Relaxed structures: Fm-3m Co2FeAl(111) on P63/mmc BN(0001)

3 cells of Co2FeAl(111) on 7 of BN(0001), with [11-2] along [5-4-10]; the film is strained by −4.2% and −4.2% in the plane and +4.6% along its normal. The learned potential PET-MAD placed the film on the substrate, for up to three pairs of terminations. DFT then relaxed up to 6 Å on each side of the interface, with the rest of the substrate held and the rest of the film rigid, and the same atoms of each slab alone.

The interface (12 Al, 42 B, 24 Co, 12 Fe and 42 N atoms), relaxed in r2SCAN+rVV10:
132
Lattice="-1.2511 6.5011 0 -5.0046 -4.3341 0 0 0 44.8" pbc="T T F"
B -4.988 -2.889 6.579
N -4.988 -1.444 6.579
N -2.486 -1.444 6.579
B -3.737 -0.722 6.579
B -1.234 -0.722 6.579
N -3.737 0.723 6.579
N -1.235 0.723 6.579
B -4.988 1.445 6.579
B -2.486 1.445 6.579
N -4.988 2.89 6.579
N -2.486 2.89 6.579
B -3.737 3.612 6.579
B -1.234 3.612 6.579
N -1.235 5.057 6.579
N -5.014 -2.898 9.902
B -5.014 -1.454 9.902
B -2.512 -1.454 9.902
N -3.763 -0.732 9.902
N -1.261 -0.731 9.902
B -3.763 0.713 9.902
B -1.261 0.713 9.902
N -5.014 1.436 9.902
N -2.512 1.436 9.902
B -5.014 2.88 9.902
B -2.512 2.88 9.902
N -3.763 3.603 9.902
N -1.261 3.603 9.902
B -1.261 5.047 9.902
B -5.005 -2.889 13.271
N -5.005 -1.445 13.271
N -2.502 -1.445 13.271
B -3.753 -0.722 13.271
B -1.251 -0.722 13.271
N -3.753 0.722 13.271
N -1.251 0.722 13.271
B -5.005 1.445 13.271
B -2.502 1.445 13.271
N -5.005 2.889 13.271
N -2.502 2.889 13.271
B -3.753 3.612 13.271
B -1.251 3.612 13.271
N -1.251 5.056 13.271
N -5.005 -2.889 16.506
B -5.005 -1.445 16.506
B -2.502 -1.445 16.506
N -3.753 -0.722 16.506
N -1.251 -0.722 16.506
B -3.753 0.722 16.506
B -1.251 0.722 16.506
N -5.005 1.445 16.506
N -2.502 1.445 16.506
B -5.005 2.889 16.506
B -2.502 2.889 16.506
N -3.753 3.612 16.506
N -1.251 3.612 16.506
B -1.251 5.056 16.506
B -5.005 -2.935 19.746
N -5.005 -1.491 19.745
B -3.755 -0.769 19.747
B -5.006 1.398 19.748
B -2.503 1.398 19.75
N -2.504 2.842 19.747
B -3.754 3.565 19.747
B -1.252 3.565 19.748
N -1.252 5.01 19.747
N -2.503 -1.491 19.75
B -1.252 -0.769 19.75
N -3.755 0.676 19.753
N -1.251 0.676 19.753
N -5.005 2.843 19.762
N -1.256 3.517 22.843
N -3.763 -0.826 22.916
N -1.245 -0.819 22.903
N -2.509 1.357 22.903
B -5.018 -1.537 23.01
B -2.503 -1.529 23.013
B -3.75 0.623 22.99
B -1.264 0.622 22.999
B -2.498 2.799 23.008
B -1.251 4.954 22.994
N -5.001 1.325 23.228
N -5.034 -2.979 23.252
N -3.736 3.535 23.26
B -5.008 2.79 23.493
Fe -4.586 0.572 25.507
Fe -0.748 1.339 25.487
Fe -3.338 4.09 25.491
Co -2.446 -0.172 26.242
Co -4.986 2.718 26.279
Co -1.23 3.45 26.291
Al -4.13 -1.596 27.05
Al -2.886 1.984 27.052
Al -1.645 5.609 27.078
Co -4.558 0.558 27.915
Co -0.798 1.282 27.912
Co -3.312 4.158 27.913
Fe -2.469 -0.168 28.771
Fe -4.976 2.722 28.782
Fe -1.223 3.443 28.781
Co -4.14 -1.61 29.58
Co -2.89 1.997 29.581
Co -1.64 5.61 29.588
Al -4.558 0.554 30.437
Al -0.805 1.278 30.434
Al -3.309 4.165 30.435
Co -2.475 -0.168 31.254
Co -4.977 2.721 31.254
Co -1.223 3.444 31.254
Fe -4.143 -1.613 32.107
Fe -2.892 1.999 32.107
Fe -1.64 5.611 32.107
Co -4.56 0.554 32.959
Co -0.806 1.277 32.959
Co -3.309 4.166 32.959
Al -2.475 -0.168 33.811
Al -4.977 2.721 33.811
Al -1.223 3.444 33.811
Co -4.143 -1.613 34.664
Co -2.892 1.999 34.664
Co -1.64 5.611 34.664
Fe -4.56 0.554 35.516
Fe -0.806 1.277 35.516
Fe -3.309 4.166 35.516
Co -2.475 -0.168 36.369
Co -4.977 2.721 36.369
Co -1.223 3.444 36.369
Al -4.143 -1.613 37.221
Al -2.892 1.999 37.221
Al -1.64 5.611 37.221
Co -4.56 0.554 38.074
Co -0.806 1.277 38.074
Co -3.309 4.166 38.074

The strained slab of Fm-3m Co2FeAl(111) alone (12 Al, 24 Co and 12 Fe atoms), relaxed in r2SCAN+rVV10:
48
Lattice="-1.2511 6.5011 0 -5.0046 -4.3341 0 0 0 25.92" pbc="T T F"
Fe -4.554 0.479 6.775
Fe -0.801 1.201 6.775
Fe -3.303 4.091 6.775
Co -2.468 -0.243 7.538
Co -4.971 2.646 7.538
Co -1.217 3.368 7.538
Al -4.137 -1.688 8.348
Al -2.886 1.924 8.348
Al -1.635 5.535 8.348
Co -4.554 0.479 9.198
Co -0.801 1.202 9.198
Co -3.303 4.091 9.198
Fe -2.469 -0.243 10.056
Fe -4.971 2.646 10.056
Fe -1.218 3.369 10.056
Co -4.138 -1.688 10.863
Co -2.886 1.924 10.863
Co -1.635 5.536 10.863
Al -4.555 0.479 11.721
Al -0.801 1.202 11.721
Al -3.304 4.091 11.721
Co -2.47 -0.243 12.534
Co -4.973 2.647 12.534
Co -1.219 3.369 12.534
Fe -4.139 -1.687 13.386
Fe -2.888 1.924 13.386
Fe -1.636 5.536 13.386
Co -4.556 0.48 14.239
Co -0.802 1.202 14.239
Co -3.305 4.091 14.239
Al -2.47 -0.243 15.091
Al -4.973 2.647 15.091
Al -1.219 3.369 15.091
Co -4.139 -1.687 15.943
Co -2.888 1.924 15.943
Co -1.636 5.536 15.943
Fe -4.556 0.48 16.796
Fe -0.802 1.202 16.796
Fe -3.305 4.091 16.796
Co -2.47 -0.243 17.648
Co -4.973 2.647 17.648
Co -1.219 3.369 17.648
Al -4.139 -1.687 18.501
Al -2.888 1.924 18.501
Al -1.636 5.536 18.501
Co -4.556 0.48 19.353
Co -0.802 1.202 19.353
Co -3.305 4.091 19.353

The interface (12 Al, 42 B, 24 Co, 12 Fe and 42 N atoms), relaxed in r2SCAN+rVV10:
132
Lattice="-1.2511 6.5011 0 -5.0046 -4.3341 0 0 0 44.8" pbc="T T F"
B -4.988 -2.889 6.598
N -4.988 -1.444 6.598
N -2.486 -1.444 6.598
B -3.737 -0.722 6.598
B -1.234 -0.722 6.598
N -3.737 0.723 6.598
N -1.235 0.723 6.598
B -4.988 1.445 6.598
B -2.486 1.445 6.598
N -4.988 2.89 6.598
N -2.486 2.89 6.598
B -3.737 3.612 6.598
B -1.234 3.612 6.598
N -1.235 5.057 6.598
N -5.014 -2.898 9.921
B -5.014 -1.454 9.921
B -2.512 -1.454 9.921
N -3.763 -0.732 9.921
N -1.261 -0.731 9.921
B -3.763 0.713 9.921
B -1.261 0.713 9.921
N -5.014 1.436 9.921
N -2.512 1.436 9.921
B -5.014 2.88 9.921
B -2.512 2.88 9.921
N -3.763 3.603 9.921
N -1.261 3.603 9.921
B -1.261 5.047 9.921
B -5.005 -2.889 13.29
N -5.005 -1.445 13.29
N -2.502 -1.445 13.29
B -3.753 -0.722 13.29
B -1.251 -0.722 13.29
N -3.753 0.722 13.29
N -1.251 0.722 13.29
B -5.005 1.445 13.29
B -2.502 1.445 13.29
N -5.005 2.889 13.29
N -2.502 2.889 13.29
B -3.753 3.612 13.29
B -1.251 3.612 13.29
N -1.251 5.056 13.29
N -5.005 -2.889 16.525
B -5.005 -1.445 16.525
B -2.502 -1.445 16.525
N -3.753 -0.722 16.525
N -1.251 -0.722 16.525
B -3.753 0.722 16.525
B -1.251 0.722 16.525
N -5.005 1.445 16.525
N -2.502 1.445 16.525
B -5.005 2.889 16.525
B -2.502 2.889 16.525
N -3.753 3.612 16.525
N -1.251 3.612 16.525
B -1.251 5.056 16.525
B -4.985 -2.906 19.785
N -4.986 -1.461 19.785
N -2.483 -1.461 19.789
B -3.734 -0.738 19.784
B -1.232 -0.738 19.785
N -3.735 0.706 19.782
N -1.232 0.706 19.784
B -4.985 1.429 19.784
B -2.484 1.429 19.786
N -4.985 2.873 19.784
N -2.483 2.874 19.789
B -3.734 3.595 19.786
B -1.232 3.595 19.787
N -1.232 5.04 19.792
N -4.971 -2.92 22.868
N -3.714 -0.756 22.934
B -4.962 -1.484 22.982
B -3.71 0.69 22.965
B -1.213 0.701 22.97
N -4.963 1.414 22.993
N -2.464 1.403 22.981
B -4.982 2.86 23.018
B -2.478 -1.476 23.151
N -1.215 -0.745 23.176
N -3.729 3.574 23.209
N -1.193 3.579 23.227
B -1.199 5.028 23.186
B -2.466 2.825 23.363
Co -5.435 -0.776 25.326
Co -1.614 -0.041 25.326
Co -3.98 2.947 25.291
Fe -3.281 -1.452 26.247
Fe -5.753 1.441 26.2
Fe -2.029 2.154 26.249
Co -4.948 -2.9 26.939
Co -3.689 0.714 26.95
Co -2.432 4.343 26.96
Al -5.358 -0.733 27.825
Al -1.603 -0.003 27.824
Al -4.103 2.885 27.816
Co -3.272 -1.451 28.684
Co -5.768 1.439 28.67
Co -2.019 2.158 28.697
Fe -4.938 -2.898 29.506
Fe -3.689 0.716 29.509
Fe -2.434 4.33 29.502
Co -5.356 -0.729 30.329
Co -1.602 -0.007 30.329
Co -4.105 2.884 30.327
Al -3.271 -1.451 31.16
Al -5.773 1.438 31.16
Al -2.02 2.161 31.16
Co -4.939 -2.896 32.012
Co -3.688 0.716 32.012
Co -2.437 4.328 32.012
Fe -5.356 -0.729 32.865
Fe -1.603 -0.006 32.865
Fe -4.105 2.883 32.865
Co -3.271 -1.451 33.717
Co -5.773 1.438 33.717
Co -2.02 2.161 33.717
Al -4.939 -2.896 34.569
Al -3.688 0.716 34.569
Al -2.437 4.328 34.569
Co -5.356 -0.729 35.422
Co -1.603 -0.006 35.422
Co -4.105 2.883 35.422
Fe -3.271 -1.451 36.274
Fe -5.773 1.438 36.274
Fe -2.02 2.161 36.274
Co -4.939 -2.896 37.127
Co -3.688 0.716 37.127
Co -2.437 4.328 37.127
Al -5.356 -0.729 37.979
Al -1.603 -0.006 37.979
Al -4.105 2.883 37.979

The strained slab of Fm-3m Co2FeAl(111) alone (12 Al, 24 Co and 12 Fe atoms), relaxed in r2SCAN+rVV10:
48
Lattice="-1.2511 6.5011 0 -5.0046 -4.3341 0 0 0 25.92" pbc="T T F"
Co -5.339 -0.746 6.721
Co -1.586 -0.024 6.721
Co -4.088 2.865 6.721
Fe -3.254 -1.469 7.607
Fe -5.756 1.421 7.607
Fe -2.003 2.143 7.607
Co -4.922 -2.913 8.292
Co -3.671 0.698 8.292
Co -2.42 4.31 8.292
Al -5.339 -0.746 9.197
Al -1.585 -0.024 9.197
Al -4.088 2.865 9.197
Co -3.253 -1.469 10.042
Co -5.756 1.421 10.042
Co -2.002 2.143 10.042
Fe -4.922 -2.913 10.88
Fe -3.671 0.698 10.88
Fe -2.419 4.31 10.88
Co -5.339 -0.746 11.694
Co -1.585 -0.024 11.695
Co -4.088 2.865 11.694
Al -3.254 -1.469 12.534
Al -5.757 1.421 12.534
Al -2.003 2.143 12.534
Co -4.922 -2.913 13.386
Co -3.671 0.699 13.386
Co -2.42 4.31 13.386
Fe -5.34 -0.746 14.239
Fe -1.586 -0.024 14.239
Fe -4.088 2.866 14.239
Co -3.254 -1.469 15.091
Co -5.757 1.421 15.091
Co -2.003 2.143 15.091
Al -4.922 -2.913 15.943
Al -3.671 0.699 15.943
Al -2.42 4.31 15.943
Co -5.34 -0.746 16.796
Co -1.586 -0.024 16.796
Co -4.088 2.866 16.796
Fe -3.254 -1.469 17.648
Fe -5.757 1.421 17.648
Fe -2.003 2.143 17.648
Co -4.922 -2.913 18.501
Co -3.671 0.699 18.501
Co -2.42 4.31 18.501
Al -5.34 -0.746 19.353
Al -1.586 -0.024 19.353
Al -4.088 2.866 19.353

The interface (12 Al, 42 B, 24 Co, 12 Fe and 42 N atoms), relaxed in r2SCAN+rVV10:
132
Lattice="-1.2511 6.5011 0 -5.0046 -4.3341 0 0 0 46.08" pbc="T T F"
B -4.988 -2.889 6.811
N -4.988 -1.444 6.81
N -2.486 -1.444 6.81
B -3.737 -0.722 6.811
B -1.234 -0.722 6.811
N -3.737 0.723 6.81
N -1.235 0.723 6.81
B -4.988 1.445 6.811
B -2.486 1.445 6.811
N -4.988 2.89 6.81
N -2.486 2.89 6.81
B -3.737 3.612 6.811
B -1.234 3.612 6.811
N -1.235 5.057 6.81
N -5.014 -2.898 10.134
B -5.014 -1.454 10.134
B -2.512 -1.454 10.134
N -3.763 -0.732 10.134
N -1.261 -0.731 10.134
B -3.763 0.713 10.134
B -1.261 0.713 10.134
N -5.014 1.436 10.134
N -2.512 1.436 10.134
B -5.014 2.88 10.134
B -2.512 2.88 10.134
N -3.763 3.603 10.134
N -1.261 3.603 10.134
B -1.261 5.047 10.134
B -5.005 -2.889 13.502
N -5.005 -1.445 13.502
N -2.502 -1.445 13.502
B -3.753 -0.722 13.502
B -1.251 -0.722 13.502
N -3.753 0.722 13.502
N -1.251 0.722 13.502
B -5.005 1.445 13.502
B -2.502 1.445 13.502
N -5.005 2.889 13.502
N -2.502 2.889 13.502
B -3.753 3.612 13.502
B -1.251 3.612 13.502
N -1.251 5.056 13.502
N -5.005 -2.889 16.738
B -5.005 -1.445 16.738
B -2.502 -1.445 16.738
N -3.753 -0.722 16.738
N -1.251 -0.722 16.738
B -3.753 0.722 16.738
B -1.251 0.722 16.738
N -5.005 1.445 16.738
N -2.502 1.445 16.738
B -5.005 2.889 16.738
B -2.502 2.889 16.738
N -3.753 3.612 16.738
N -1.251 3.612 16.738
B -1.251 5.056 16.738
B -5.025 -2.892 20.025
N -5.026 -1.448 20.024
N -2.523 -1.448 20.023
B -3.774 -0.726 20.024
B -1.272 -0.726 20.026
N -3.773 0.719 20.024
N -1.271 0.719 20.024
B -5.025 1.441 20.024
B -2.522 1.441 20.031
N -5.025 2.886 20.024
N -2.523 2.886 20.025
B -3.774 3.608 20.024
B -1.272 3.609 20.025
N -1.272 5.053 20.025
N -5.038 -2.894 23.29
B -2.535 -1.45 23.3
B -5.038 -1.449 23.304
N -3.787 -0.728 23.297
N -1.284 -0.729 23.275
B -3.791 0.716 23.301
B -1.282 0.715 23.297
N -5.038 1.44 23.259
N -2.535 1.437 23.324
B -5.039 2.882 23.285
B -2.538 2.883 23.318
N -3.788 3.605 23.301
N -1.287 3.606 23.301
B -1.284 5.052 23.274
Al -3.779 -2.678 26.615
Al -2.528 0.939 26.61
Al -1.277 4.538 26.615
Co -2.109 -1.233 27.495
Co -4.613 1.654 27.495
Co -0.858 2.375 27.503
Fe -4.195 -0.512 28.108
Fe -0.443 0.209 28.108
Fe -2.946 3.1 28.109
Co -3.779 -2.679 29.074
Co -2.528 0.933 29.073
Co -1.276 4.543 29.074
Al -2.11 -1.235 29.892
Al -4.612 1.655 29.892
Al -0.859 2.377 29.895
Co -4.195 -0.512 30.717
Co -0.442 0.209 30.717
Co -2.945 3.099 30.718
Fe -3.779 -2.679 31.538
Fe -2.528 0.933 31.538
Fe -1.277 4.544 31.538
Co -2.111 -1.234 32.359
Co -4.614 1.655 32.359
Co -0.86 2.377 32.359
Al -4.197 -0.512 33.212
Al -0.443 0.21 33.212
Al -2.946 3.1 33.212
Co -3.78 -2.679 34.064
Co -2.528 0.933 34.064
Co -1.277 4.544 34.064
Fe -2.111 -1.234 34.916
Fe -4.614 1.655 34.916
Fe -0.86 2.377 34.916
Co -4.197 -0.512 35.769
Co -0.443 0.21 35.769
Co -2.946 3.1 35.769
Al -3.78 -2.679 36.621
Al -2.528 0.933 36.621
Al -1.277 4.544 36.621
Co -2.111 -1.234 37.474
Co -4.614 1.655 37.474
Co -0.86 2.377 37.474
Fe -4.197 -0.512 38.326
Fe -0.443 0.21 38.326
Fe -2.946 3.1 38.326
Co -3.78 -2.679 39.178
Co -2.528 0.933 39.178
Co -1.277 4.544 39.178

The strained slab of Fm-3m Co2FeAl(111) alone (12 Al, 24 Co and 12 Fe atoms), relaxed in r2SCAN+rVV10:
48
Lattice="-1.2511 6.5011 0 -5.0046 -4.3341 0 0 0 25.92" pbc="T T F"
Al -3.781 -2.682 6.775
Al -2.529 0.93 6.775
Al -1.278 4.542 6.775
Co -2.111 -1.237 7.666
Co -4.613 1.652 7.666
Co -0.859 2.374 7.666
Fe -4.197 -0.514 8.276
Fe -0.444 0.208 8.276
Fe -2.946 3.097 8.276
Co -3.78 -2.682 9.241
Co -2.529 0.93 9.241
Co -1.278 4.542 9.241
Al -2.111 -1.237 10.063
Al -4.613 1.652 10.063
Al -0.86 2.375 10.063
Co -4.196 -0.515 10.891
Co -0.443 0.208 10.891
Co -2.945 3.097 10.891
Fe -3.78 -2.682 11.708
Fe -2.529 0.93 11.708
Fe -1.278 4.542 11.708
Co -2.112 -1.237 12.534
Co -4.614 1.653 12.534
Co -0.861 2.375 12.534
Al -4.197 -0.514 13.386
Al -0.444 0.208 13.386
Al -2.946 3.097 13.386
Co -3.78 -2.681 14.239
Co -2.529 0.93 14.239
Co -1.278 4.542 14.239
Fe -2.112 -1.237 15.091
Fe -4.614 1.653 15.091
Fe -0.861 2.375 15.091
Co -4.197 -0.514 15.943
Co -0.444 0.208 15.943
Co -2.946 3.097 15.943
Al -3.78 -2.681 16.796
Al -2.529 0.93 16.796
Al -1.278 4.542 16.796
Co -2.112 -1.237 17.648
Co -4.614 1.653 17.648
Co -0.861 2.375 17.648
Fe -4.197 -0.514 18.501
Fe -0.444 0.208 18.501
Fe -2.946 3.097 18.501
Co -3.78 -2.681 19.353
Co -2.529 0.93 19.353
Co -1.278 4.542 19.353
